Relaxed structures from a DFT study of the aqueous cleavage of the Si-N bond of Si(NH2)2(OH)-NHSiH3 (a cluster model of silicon nitride) by OH⁻; 3 further explicit waters

They can include metastable forms and fragments. Learned potentials proposed many of the starting structures.

The reactants' complex (16 H, 3 N, 5 O and 2 Si atoms, charge -1, singlet), relaxed in B3LYP-D4 in a continuum of water:
26
pbc="F F F"
N 0.719 -0.596 2.207
Si 0.446 -0.634 0.504
N 2.074 -0.649 -0.14
O -0.346 0.578 -0.198
N -0.48 -2.079 0.213
Si -1.818 -2.278 -0.852
O -2.712 1.321 0.702
O 0.562 3.009 0.252
O 3.127 1.877 0.632
O -0.217 0.888 -2.814
H -0.071 -0.732 2.834
H 1.352 0.105 2.59
H 2.143 -0.603 -1.157
H 2.682 -1.402 0.185
H -0.631 0.097 -3.188
H -0.156 -2.931 0.67
H -3.02 -1.504 -0.437
H -1.516 -1.86 -2.25
H -2.187 -3.718 -0.87
H -3.321 0.599 0.492
H 0.194 2.082 0.096
H 0.138 3.311 1.069
H 2.832 0.963 0.373
H 2.299 2.399 0.55
H -0.273 0.75 -1.819
H -1.821 1.006 0.357

The products' complex (16 H, 3 N, 5 O and 2 Si atoms, charge -1, singlet), relaxed in B3LYP-D4 in a continuum of water:
26
pbc="F F F"
N 1.895 -1.9 -1.187
Si 0.742 -0.937 -0.33
N 1.599 -0.492 1.13
O -0.489 -2.03 -0.063
N -2.858 -0.735 0.742
Si -2.549 0.12 2.221
O 0.196 0.407 -1.006
O 3.698 1.159 0.147
O -2.245 0.944 -1.698
O 1.887 2.227 -1.74
H 1.565 -2.443 -1.984
H 2.789 -1.47 -1.42
H 1.95 -1.261 1.702
H 1.114 0.165 1.741
H -1.349 -1.628 0.232
H -3.646 -1.385 0.746
H -3.636 1.046 2.649
H -1.315 0.918 2.032
H -2.348 -0.876 3.302
H 3.024 0.547 0.547
H 3.185 1.608 -0.56
H -2.898 -0.154 -0.107
H -2.354 1.89 -1.53
H -1.288 0.736 -1.425
H 1.215 1.504 -1.479
H 2.115 2.041 -2.663

An intermediate (16 H, 3 N, 5 O and 2 Si atoms, charge -1, singlet), relaxed in B3LYP-D4 in a continuum of water:
26
pbc="F F F"
N -0.666 -1.325 -1.854
Si -0.231 -0.01 -0.746
N -0.233 1.71 -1.191
O -1.96 0.068 -0.251
N 0.235 -0.442 0.899
Si -0.812 -0.844 2.193
O 1.501 -0.072 -1.294
O 3.019 1.729 0.086
O 0.647 3.076 1.034
O -0.576 -3.717 -0.447
H -0.057 -1.452 -2.66
H -1.636 -1.343 -2.164
H 0.474 2 -1.866
H -1.132 2.096 -1.474
H -2.178 0.857 0.263
H 1.23 -0.526 1.094
H -1.688 -2.025 1.942
H 0.042 -1.197 3.365
H -1.707 0.259 2.643
H 1.899 -0.942 -1.151
H 2.5 1.055 -0.427
H 2.321 2.269 0.51
H 0.261 2.582 0.242
H 0.356 2.562 1.803
H -1.019 -3.524 0.393
H -0.591 -2.841 -0.941

An intermediate (16 H, 3 N, 5 O and 2 Si atoms, charge -1, singlet), relaxed in B3LYP-D4 in a continuum of water:
26
pbc="F F F"
N -1.966 0.141 1.931
Si -0.636 -0.784 0.516
N -1.102 -2.25 1.298
O 0.477 -1.595 -0.528
N 0.598 0.282 1.196
Si 2.285 -0.079 1.07
O 1.248 -0.484 -3.014
O 0.39 2.661 -0.601
O -0.591 1.235 -2.604
O -1.659 -0.091 -0.605
H -1.745 -0.035 2.915
H -1.976 1.156 1.801
H -0.807 -3.145 0.922
H -1.816 -2.344 2.011
H -2.926 -0.176 1.778
H 0.465 1.918 0.035
H 2.67 -1.447 1.51
H 2.831 0.131 -0.294
H 2.991 0.876 1.973
H 2.087 -0.02 -2.874
H 0.362 0.843 2.013
H -0.004 2.22 -1.412
H 0.521 0.24 -2.934
H -1.164 1.54 -3.321
H -1.26 0.368 -1.411
H 0.727 -1.162 -1.37

An intermediate (16 H, 3 N, 5 O and 2 Si atoms, charge -1, singlet), relaxed in B3LYP-D4 in a continuum of water:
26
pbc="F F F"
N 2.221 0.825 -0.391
Si 0.56 0.157 0.501
N 1.08 -1.465 0.134
O 1.024 0.962 1.866
N -1.091 -0.537 1.377
Si -2.515 -0.675 0.311
O 0.39 1.095 -2.954
O -0.99 1.24 3.415
O 0.651 -1.544 -2.788
O -0.388 0.964 -0.574
H 2.24 1.848 -0.362
H 3.084 0.507 0.062
H 2.073 -1.66 0.022
H 0.635 -2.259 0.588
H 2.279 0.561 -1.379
H -0.909 -1.421 1.864
H -3.484 -1.569 0.999
H -3.14 0.651 0.144
H -2.148 -1.295 -0.976
H -0.35 1.354 -3.523
H -1.268 0.157 2.173
H -1.418 2.094 3.26
H 0.537 -0.551 -2.919
H 0.739 -1.631 -1.813
H -0.075 1.057 -1.582
H 0.264 1.134 2.547

An intermediate (16 H, 3 N, 5 O and 2 Si atoms, charge -1, singlet), relaxed in B3LYP-D4 in a continuum of water:
26
pbc="F F F"
N -0.289 -1.151 1.951
Si -0.299 0.107 0.759
N 0.158 1.412 2.215
O -1.723 0.952 0.533
N -0.88 -1.281 -0.641
Si 0.511 -2.005 -1.48
O 0.967 0.522 -0.145
O 3.334 0.359 0.877
O 0.079 1.837 -2.329
O -2.321 0.661 -1.996
H 0.141 -1.027 2.863
H -0.331 -2.136 1.708
H -0.533 1.457 2.971
H 0.219 2.351 1.814
H 3.558 1.258 1.159
H -1.51 -1.988 -0.248
H 1.581 -2.345 -0.522
H 0.046 -3.274 -2.105
H 0.98 -1.112 -2.555
H 0.472 1.375 -1.536
H 2.396 0.435 0.482
H -1.474 -0.725 -1.308
H 1.067 1.22 2.646
H -2.082 0.891 -0.41
H -0.852 1.485 -2.338
H -3.212 0.721 -2.365

An intermediate (16 H, 3 N, 5 O and 2 Si atoms, charge -1, singlet), relaxed in B3LYP-D4 in a continuum of water:
26
pbc="F F F"
N -0.486 -0.811 1.878
Si 0.682 -1.07 0.595
N 2.375 -0.74 0.787
O 0.057 -1.305 -0.964
N 0.456 0.943 0.132
Si 1.511 1.634 -1.13
O 0.812 -2.795 0.823
O -3.108 -0.468 0.749
O -2.191 1.554 -0.661
O -1.326 0.315 -2.792
H -0.527 0.095 2.341
H -0.537 -1.544 2.583
H 2.983 -1.487 1.115
H 2.734 0.163 1.084
H -0.01 -2.245 -1.183
H -0.552 1.136 -0.123
H 1.822 0.634 -2.167
H 0.828 2.798 -1.742
H 2.754 2.097 -0.472
H 1.177 -3.062 1.677
H -2.244 -0.707 1.164
H 0.605 1.471 0.999
H -2.44 2.485 -0.58
H -2.859 0.351 0.217
H -1.719 0.885 -2.057
H -0.799 -0.329 -2.275
